Relaxed structures from a DFT study of (CH3)3CN adsorbed on Si-terminated hexagonal MoSi2(10-11)

They can include metastable forms and reference structures, such as a clean host or a free molecule. Learned potentials proposed many of the starting structures, and made any amorphous part.

A slab (C4H9Mo18NSi42), relaxed in rev-vdW-DF2 with the first 27 atoms held:
74
Lattice="10.3614 0 0 -1.1248 10.3002 0 0 0 25" pbc="T T F"
Si 4.466 0.665 6
Si 9.451 2.389 6.018
Si 7.545 4.098 6
Si 2.169 5.822 6.018
Si 0.262 7.532 6
Si 5.248 9.255 6.018
Si 1.502 1.751 6.596
Si 4.58 5.184 6.596
Si 7.659 8.617 6.596
Si 7.383 1.099 7.139
Mo 5.476 2.832 7.148
Si 0.1 4.532 7.139
Mo 8.555 6.265 7.148
Si 3.179 7.965 7.139
Mo 1.273 9.699 7.148
Mo 9.818 0.487 7.717
Mo 2.536 3.92 7.717
Mo 5.614 7.354 7.717
Si 3.408 1.566 8.296
Mo 8.417 3.292 8.287
Si 6.487 4.999 8.296
Mo 1.134 6.726 8.287
Si -0.796 8.433 8.296
Mo 4.213 10.159 8.287
Si 0.491 2.657 8.839
Si 3.57 6.09 8.839
Si 6.649 9.524 8.839
Si 1.387 0.377 9.377
Si 6.37 2.095 9.431
Si 4.473 3.804 9.364
Si 9.431 5.53 9.427
Si 7.54 7.241 9.362
Si 2.165 8.98 9.419
Si 8.783 1.475 10.1
Si 1.491 4.905 10.059
Si 4.571 8.355 10.082
Mo 2.341 2.558 10.481
Mo 5.423 5.991 10.477
Mo 8.51 9.405 10.499
Si 4.294 0.844 10.589
Si 7.352 4.272 10.576
Si 0.07 7.689 10.557
Mo 2.506 7.08 11.146
Mo 6.728 0.198 11.207
Mo 9.784 3.643 11.189
Mo 5.251 3.063 11.602
Mo 8.283 6.443 11.613
Mo 1.083 9.925 11.597
Si 6.453 8.134 11.83
Si 0.311 1.284 11.86
Si 3.374 4.723 11.854
Si 7.664 2.457 12.236
Si 3.472 9.274 12.228
Si 0.344 5.931 12.29
Si 3.231 1.735 12.822
Si 1.511 3.467 12.841
Si 6.23 5.159 12.824
Si 4.531 6.882 12.82
Si 7.72 10.264 12.847
Si -0.757 8.727 12.897
N 9.601 6.949 13.398
H 8.485 4.711 14.55
H -0.12 4.597 14.825
C 9.452 6.641 14.884
H 7.306 7.025 14.921
C 9.327 5.136 15.116
H 1.258 6.675 15.161
H 0.468 8.25 15.44
H 8.299 8.433 15.383
C 8.216 7.339 15.454
C 0.36 7.162 15.575
H 9.161 4.949 16.188
H 8.106 7.074 16.516
H 0.318 6.952 16.654

A slab (C4H9Mo18NSi42), relaxed in rev-vdW-DF2 with the first 27 atoms held:
74
Lattice="10.3614 0 0 -1.1248 10.3002 0 0 0 25" pbc="T T F"
Si 4.466 0.665 6
Si 9.451 2.389 6.018
Si 7.545 4.098 6
Si 2.169 5.822 6.018
Si 0.262 7.532 6
Si 5.248 9.255 6.018
Si 1.502 1.751 6.596
Si 4.58 5.184 6.596
Si 7.659 8.617 6.596
Si 7.383 1.099 7.139
Mo 5.476 2.832 7.148
Si 0.1 4.532 7.139
Mo 8.555 6.265 7.148
Si 3.179 7.965 7.139
Mo 1.273 9.699 7.148
Mo 9.818 0.487 7.717
Mo 2.536 3.92 7.717
Mo 5.614 7.354 7.717
Si 3.408 1.566 8.296
Mo 8.417 3.292 8.287
Si 6.487 4.999 8.296
Mo 1.134 6.726 8.287
Si -0.796 8.433 8.296
Mo 4.213 10.159 8.287
Si 0.491 2.657 8.839
Si 3.57 6.09 8.839
Si 6.649 9.524 8.839
Si 1.387 0.374 9.376
Si 6.357 2.099 9.431
Si 4.47 3.808 9.378
Si 9.447 5.537 9.427
Si 7.55 7.235 9.372
Si 2.155 8.979 9.422
Si 8.765 1.48 10.091
Si 1.484 4.905 10.072
Si 4.548 8.353 10.074
Mo 2.339 2.552 10.475
Mo 5.422 5.988 10.526
Mo 8.503 9.425 10.473
Si 4.279 0.838 10.596
Si 7.36 4.264 10.561
Si 0.067 7.704 10.582
Mo 6.715 0.179 11.204
Mo 9.789 3.617 11.166
Mo 2.469 7.067 11.15
Mo 5.263 3.045 11.618
Mo 8.344 6.478 11.617
Mo 1.066 9.917 11.613
Si 0.324 1.275 11.831
Si 3.353 4.674 11.807
Si 6.522 8.16 11.765
Si 7.657 2.441 12.244
Si 0.376 5.839 12.228
Si 3.444 9.269 12.27
Si 4.455 6.972 12.724
Si 8.797 0.011 12.831
Si 3.214 1.738 12.825
Si 1.493 3.448 12.838
Si 9.403 8.591 12.825
Si 6.356 5.172 12.856
N 5.205 6.053 13.959
C 5.128 6.039 15.432
H 2.967 6.329 15.432
H 4.168 4.08 15.469
H 3.91 7.847 15.515
H 5.943 4.02 15.593
H 7.292 6.199 15.664
H 6.444 7.763 15.656
C 5.047 4.58 15.903
C 3.869 6.8 15.857
C 6.382 6.719 16.001
H 4.977 4.535 17
H 3.774 6.806 16.952
H 6.364 6.709 17.101

A slab (C4H9Mo18NSi42), relaxed in rev-vdW-DF2 with the first 27 atoms held:
74
Lattice="10.3614 0 0 -1.1248 10.3002 0 0 0 25" pbc="T T F"
Si 4.466 0.665 6
Si 9.451 2.389 6.018
Si 7.545 4.098 6
Si 2.169 5.822 6.018
Si 0.262 7.532 6
Si 5.248 9.255 6.018
Si 1.502 1.751 6.596
Si 4.58 5.184 6.596
Si 7.659 8.617 6.596
Si 7.383 1.099 7.139
Mo 5.476 2.832 7.148
Si 0.1 4.532 7.139
Mo 8.555 6.265 7.148
Si 3.179 7.965 7.139
Mo 1.273 9.699 7.148
Mo 9.818 0.487 7.717
Mo 2.536 3.92 7.717
Mo 5.614 7.354 7.717
Si 3.408 1.566 8.296
Mo 8.417 3.292 8.287
Si 6.487 4.999 8.296
Mo 1.134 6.726 8.287
Si -0.796 8.433 8.296
Mo 4.213 10.159 8.287
Si 0.491 2.657 8.839
Si 3.57 6.09 8.839
Si 6.649 9.524 8.839
Si 1.392 0.368 9.372
Si 6.359 2.113 9.422
Si 4.465 3.807 9.376
Si 9.436 5.532 9.431
Si 7.548 7.242 9.378
Si 2.165 8.971 9.427
Si 8.752 1.487 10.074
Si 1.483 4.913 10.091
Si 4.563 8.339 10.072
Mo 2.345 2.558 10.473
Mo 5.418 5.985 10.476
Mo 8.501 9.422 10.526
Si 4.271 0.837 10.582
Si 7.358 4.272 10.596
Si 0.078 7.697 10.561
Mo 6.673 0.2 11.151
Mo 9.794 3.612 11.204
Mo 2.506 7.05 11.166
Mo 5.269 3.05 11.613
Mo 8.342 6.479 11.618
Mo 1.062 9.912 11.618
Si 0.365 1.292 11.765
Si 3.402 4.708 11.831
Si 6.432 8.108 11.807
Si 0.374 5.875 12.244
Si 3.455 9.273 12.228
Si 7.647 2.403 12.271
Si 8.659 0.105 12.725
Si 3.246 1.724 12.824
Si 1.515 3.444 12.831
Si 6.293 5.172 12.825
Si 4.572 6.882 12.838
Si -0.926 8.605 12.856
N 8.284 9.485 13.96
C 8.217 9.482 15.434
H 6.049 9.706 15.444
H 8.07 0.952 15.514
H 7.32 7.495 15.496
H 0.245 0.947 15.631
H 9.098 7.49 15.604
H 0.015 9.709 15.651
C 8.187 8.026 15.918
C 6.937 10.206 15.862
C -0.908 10.206 15.987
H 8.13 7.988 17.016
H 6.848 10.215 16.958
H -0.921 10.209 17.088

A slab (C4H9Mo18NSi42), relaxed in rev-vdW-DF2 with the first 27 atoms held:
74
Lattice="10.3614 0 0 -1.1248 10.3002 0 0 0 25" pbc="T T F"
Si 4.466 0.665 6
Si 9.451 2.389 6.018
Si 7.545 4.098 6
Si 2.169 5.822 6.018
Si 0.262 7.532 6
Si 5.248 9.255 6.018
Si 1.502 1.751 6.596
Si 4.58 5.184 6.596
Si 7.659 8.617 6.596
Si 7.383 1.099 7.139
Mo 5.476 2.832 7.148
Si 0.1 4.532 7.139
Mo 8.555 6.265 7.148
Si 3.179 7.965 7.139
Mo 1.273 9.699 7.148
Mo 9.818 0.487 7.717
Mo 2.536 3.92 7.717
Mo 5.614 7.354 7.717
Si 3.408 1.566 8.296
Mo 8.417 3.292 8.287
Si 6.487 4.999 8.296
Mo 1.134 6.726 8.287
Si -0.796 8.433 8.296
Mo 4.213 10.159 8.287
Si 0.491 2.657 8.839
Si 3.57 6.09 8.839
Si 6.649 9.524 8.839
Si 1.392 0.369 9.372
Si 6.359 2.113 9.422
Si 4.466 3.807 9.376
Si 9.436 5.533 9.431
Si 7.548 7.242 9.377
Si 2.165 8.971 9.427
Si 8.752 1.487 10.075
Si 1.482 4.914 10.092
Si 4.563 8.339 10.072
Mo 2.345 2.558 10.473
Mo 5.418 5.985 10.475
Mo 8.501 9.421 10.526
Si 4.271 0.837 10.582
Si 7.358 4.272 10.597
Si 0.078 7.698 10.561
Mo 6.673 0.201 11.15
Mo 9.794 3.614 11.203
Mo 2.506 7.051 11.166
Mo 5.269 3.05 11.613
Mo 8.342 6.479 11.617
Mo 1.062 9.912 11.617
Si 0.363 1.293 11.767
Si 3.402 4.709 11.832
Si 6.433 8.109 11.807
Si 0.374 5.875 12.245
Si 3.456 9.273 12.228
Si 7.648 2.401 12.272
Si 8.662 0.107 12.725
Si 3.246 1.725 12.825
Si 1.515 3.445 12.831
Si 6.293 5.173 12.826
Si 4.572 6.883 12.838
Si -0.927 8.605 12.856
N 8.281 9.476 13.959
C 8.245 9.521 15.434
H 7.669 0.587 15.474
H 10.12 1.267 15.533
H 6.098 9.157 15.499
H 1.032 0.023 15.577
H 7.91 7.373 15.6
H -0.732 7.847 15.651
C 0.018 0.271 15.925
C 6.825 9.897 15.869
C 8.613 8.134 15.971
H 0.026 0.319 17.024
H 6.755 9.94 16.966
H 8.592 8.131 17.071

A slab (C4H9Mo18NSi42), relaxed in rev-vdW-DF2 with the first 27 atoms held:
74
Lattice="10.3614 0 0 -1.1248 10.3002 0 0 0 25" pbc="T T F"
Si 4.466 0.665 6
Si 9.451 2.389 6.018
Si 7.545 4.098 6
Si 2.169 5.822 6.018
Si 0.262 7.532 6
Si 5.248 9.255 6.018
Si 1.502 1.751 6.596
Si 4.58 5.184 6.596
Si 7.659 8.617 6.596
Si 7.383 1.099 7.139
Mo 5.476 2.832 7.148
Si 0.1 4.532 7.139
Mo 8.555 6.265 7.148
Si 3.179 7.965 7.139
Mo 1.273 9.699 7.148
Mo 9.818 0.487 7.717
Mo 2.536 3.92 7.717
Mo 5.614 7.354 7.717
Si 3.408 1.566 8.296
Mo 8.417 3.292 8.287
Si 6.487 4.999 8.296
Mo 1.134 6.726 8.287
Si -0.796 8.433 8.296
Mo 4.213 10.159 8.287
Si 0.491 2.657 8.839
Si 3.57 6.09 8.839
Si 6.649 9.524 8.839
Si 1.395 0.372 9.373
Si 6.376 2.103 9.432
Si 4.478 3.787 9.409
Si 9.435 5.536 9.42
Si 7.543 7.236 9.37
Si 2.164 8.97 9.415
Si 8.773 1.473 10.057
Si 1.47 4.912 10.062
Si 4.569 8.333 10.074
Mo 2.383 2.561 10.49
Mo 5.406 5.968 10.493
Mo 8.501 9.422 10.485
Si 4.276 0.818 10.568
Si 7.345 4.257 10.602
Si 0.064 7.692 10.573
Mo 9.793 3.622 11.148
Mo 6.715 0.161 11.154
Mo 2.494 7.085 11.176
Mo 8.341 6.485 11.606
Mo 1.044 9.907 11.617
Si 0.251 1.255 11.838
Mo 5.293 3.038 11.77
Si 3.35 4.753 11.764
Si 6.486 8.136 11.838
Si 7.713 2.376 12.219
Si 0.361 5.856 12.249
Si 3.468 9.277 12.222
Si 1.415 3.504 12.822
Si 6.358 5.222 12.828
Si 4.547 6.869 12.842
Si 9.37 8.587 12.824
Si 8.757 0.001 12.856
Si 2.902 1.626 12.855
N 4.425 2.229 13.463
H 6.603 1.082 14.736
H 6.799 2.861 14.816
C 4.726 2.172 14.927
H 4.331 0.028 15.133
H 4.738 4.348 15.127
C 6.222 2.005 15.198
H 2.896 1.057 15.407
H 3.147 3.602 15.422
C 3.987 0.983 15.562
C 4.23 3.479 15.57
H 6.391 1.943 16.283
H 4.164 0.962 16.647
H 4.437 3.466 16.651
